Relaxed crystal structures

Ca2MnIrO6 (P21/c), relaxed in r2SCAN:
{"group": "P2_1/c", "cell": {"a": 5.274, "b": 5.499, "c": 9.163, "beta": 124.74}, "sites": [["Ca", "4e", 0.2655, 0.055, 0.7503], ["Mn", "2a", 0, 0, 0], ["Ir", "2d", 0.5, 0, 0.5], ["O", "4e", 0.1559, 0.0287, 0.2462], ["O", "4e", 0.2427, 0.7091, 0.0473], ["O", "4e", 0.3397, 0.1942, 0.0434]]}

MnFeAlO4 (Imma), relaxed in r2SCAN:
{"group": "Imma", "cell": {"a": 5.813, "b": 5.931, "c": 8.384}, "sites": [["Mn", "4e", 0, 0.25, 0.375], ["Fe", "4a", 0, 0, 0], ["Al", "4d", 0.25, 0.25, 0.75], ["O", "8h", 0, 0.965, 0.2421], ["O", "8i", 0.2345, 0.25, 0.9787]]}

Ca2MnTcO6 (P21/c), relaxed in r2SCAN:
{"group": "P2_1/c", "cell": {"a": 5.322, "b": 5.414, "c": 9.264, "beta": 125.19}, "sites": [["Ca", "4e", 0.2596, 0.0469, 0.7495], ["Mn", "2a", 0, 0, 0], ["Tc", "2d", 0.5, 0, 0.5], ["O", "4e", 0.1625, 0.0187, 0.243], ["O", "4e", 0.2407, 0.714, 0.0421], ["O", "4e", 0.3288, 0.2013, 0.0416]]}

Cs2CoMnO4 (I-4), relaxed in r2SCAN:
{"group": "I-4", "cell": {"a": 5.955, "c": 8.178}, "sites": [["Cs", "2b", 0, 0, 0.5], ["Cs", "2d", 0, 0.5, 0.75], ["Mn", "2a", 0, 0, 0], ["Co", "2c", 0, 0.5, 0.25], ["O", "8g", 0.0672, 0.2552, 0.1247]]}

Rb2CoMnO4 (I-4), relaxed in r2SCAN:
{"group": "I-4", "cell": {"a": 5.915, "c": 7.308}, "sites": [["Rb", "2b", 0, 0, 0.5], ["Rb", "2d", 0, 0.5, 0.75], ["Mn", "2a", 0, 0, 0], ["Co", "2c", 0, 0.5, 0.25], ["O", "8g", 0.106, 0.2493, 0.1237]]}

CuMnFeO4 (Imma), relaxed in r2SCAN:
{"group": "Imma", "cell": {"a": 5.661, "b": 5.638, "c": 9.292}, "sites": [["Fe", "4e", 0, 0.25, 0.3632], ["Mn", "4a", 0, 0, 0], ["Cu", "4d", 0.25, 0.25, 0.75], ["O", "8h", 0, 0.9856, 0.2431], ["O", "8i", 0.2283, 0.25, 0.0127]]}

K2CoMnO4 (I-4), relaxed in r2SCAN:
{"group": "I-4", "cell": {"a": 5.785, "c": 6.997}, "sites": [["K", "2b", 0, 0, 0.5], ["K", "2d", 0, 0.5, 0.75], ["Mn", "2a", 0, 0, 0], ["Co", "2c", 0, 0.5, 0.25], ["O", "8g", 0.129, 0.2489, 0.1223]]}

Ba3Mn2Fe2O8 (P-4), relaxed in r2SCAN:
{"group": "P-4", "cell": {"a": 5.68, "c": 8.004}, "sites": [["Ba", "1b", 0, 0, 0.5], ["Ba", "2g", 0, 0.5, 0.8193], ["Mn", "1a", 0, 0, 0], ["Mn", "1d", 0.5, 0.5, 0.5], ["Fe", "2g", 0, 0.5, 0.2549], ["O", "4h", 0.132, 0.2638, 0.1214], ["O", "4h", 0.6604, 0.7588, 0.6259]]}

K2CoMnO4 (I-4), relaxed in r2SCAN+U:
{"group": "I-4", "cell": {"a": 5.841, "c": 6.878}, "sites": [["K", "2b", 0, 0, 0.5], ["K", "2d", 0, 0.5, 0.75], ["Mn", "2a", 0, 0, 0], ["Co", "2c", 0, 0.5, 0.25], ["O", "8g", 0.1331, 0.2532, 0.1194]]}

NiMn2O4 (Imma), relaxed in r2SCAN:
{"group": "Imma", "cell": {"a": 5.862, "b": 5.883, "c": 8.446}, "sites": [["Mn", "4e", 0, 0.25, 0.3846], ["Ni", "4a", 0, 0, 0], ["Mn", "4d", 0.25, 0.25, 0.75], ["O", "8h", 0, 0.9699, 0.2467], ["O", "8i", 0.2331, 0.25, 0.9747]]}

K2CoMnO4 (P4mm), relaxed in r2SCAN:
{"group": "P4mm", "cell": {"a": 3.814, "c": 7.946}, "sites": [["K", "1a", 0, 0, 0.845], ["K", "1b", 0.5, 0.5, 0.1461], ["Co", "1a", 0, 0, 0.4145], ["Mn", "1b", 0.5, 0.5, 0.5868], ["O", "1a", 0, 0, 0.1974], ["O", "1b", 0.5, 0.5, 0.8123], ["O", "2c", 0.5, 0, 0.51]]}

K2CoMnO4 (C2221), relaxed in r2SCAN:
{"group": "C222_1", "cell": {"a": 7.78, "b": 7.92, "c": 8.097}, "sites": [["K", "4a", 0.7297, 0, 0], ["K", "4b", 0, 0.2289, 0.25], ["Mn", "4a", 0.2953, 0, 0], ["Co", "4b", 0, 0.7984, 0.25], ["O", "8c", 0.1782, 0.9372, 0.1895], ["O", "8c", 0.4338, 0.821, 0.9332]]}

CoMnFe2O6 (R3), relaxed in r2SCAN:
{"group": "R3", "cell": {"a": 4.965, "c": 13.623}, "sites": [["Mn", "3a", 0, 0, 0.152], ["Fe", "3a", 0, 0, 0.3572], ["Co", "3a", 0, 0, 0.6435], ["Fe", "3a", 0, 0, 0.8509], ["O", "9b", 0.3001, 0.0028, 0.2455], ["O", "9b", 0.6768, 0.9841, 0.7501]]}

LuMnFeO4 (P2/m), relaxed in r2SCAN:
{"group": "P2/m", "cell": {"a": 5.938, "b": 3.416, "c": 8.753, "beta": 103.23}, "sites": [["Lu", "1a", 0, 0, 0], ["Lu", "1e", 0.5, 0.5, 0], ["Mn", "2m", 0.2107, 0, 0.6446], ["Fe", "2n", 0.7087, 0.5, 0.6445], ["O", "2m", 0.2904, 0, 0.8809], ["O", "2n", 0.7934, 0.5, 0.8739], ["O", "2m", 0.1423, 0, 0.3894], ["O", "2n", 0.6144, 0.5, 0.381]]}

LuMnFeO4 (P21/m), relaxed in r2SCAN:
{"group": "P2_1/m", "cell": {"a": 5.935, "b": 3.419, "c": 8.766, "beta": 103.14}, "sites": [["Lu", "2e", 0.7518, 0.25, -0.0014], ["Mn", "2e", 0.9594, 0.25, 0.643], ["Fe", "2e", 0.46, 0.75, 0.6472], ["O", "2e", 0.0451, 0.25, 0.8798], ["O", "2e", 0.5394, 0.75, 0.8756], ["O", "2e", 0.6077, 0.25, 0.6188], ["O", "2e", 0.137, 0.75, 0.6111]]}

LuMnFeO4 (Imma), relaxed in r2SCAN:
{"group": "Imma", "cell": {"a": 6.379, "b": 6.097, "c": 8.696}, "sites": [["Fe", "4e", 0, 0.25, 0.3785], ["Mn", "4a", 0, 0, 0], ["Lu", "4d", 0.25, 0.25, 0.75], ["O", "8h", 0, 0.9969, 0.2431], ["O", "8i", 0.2448, 0.25, 0.0039]]}
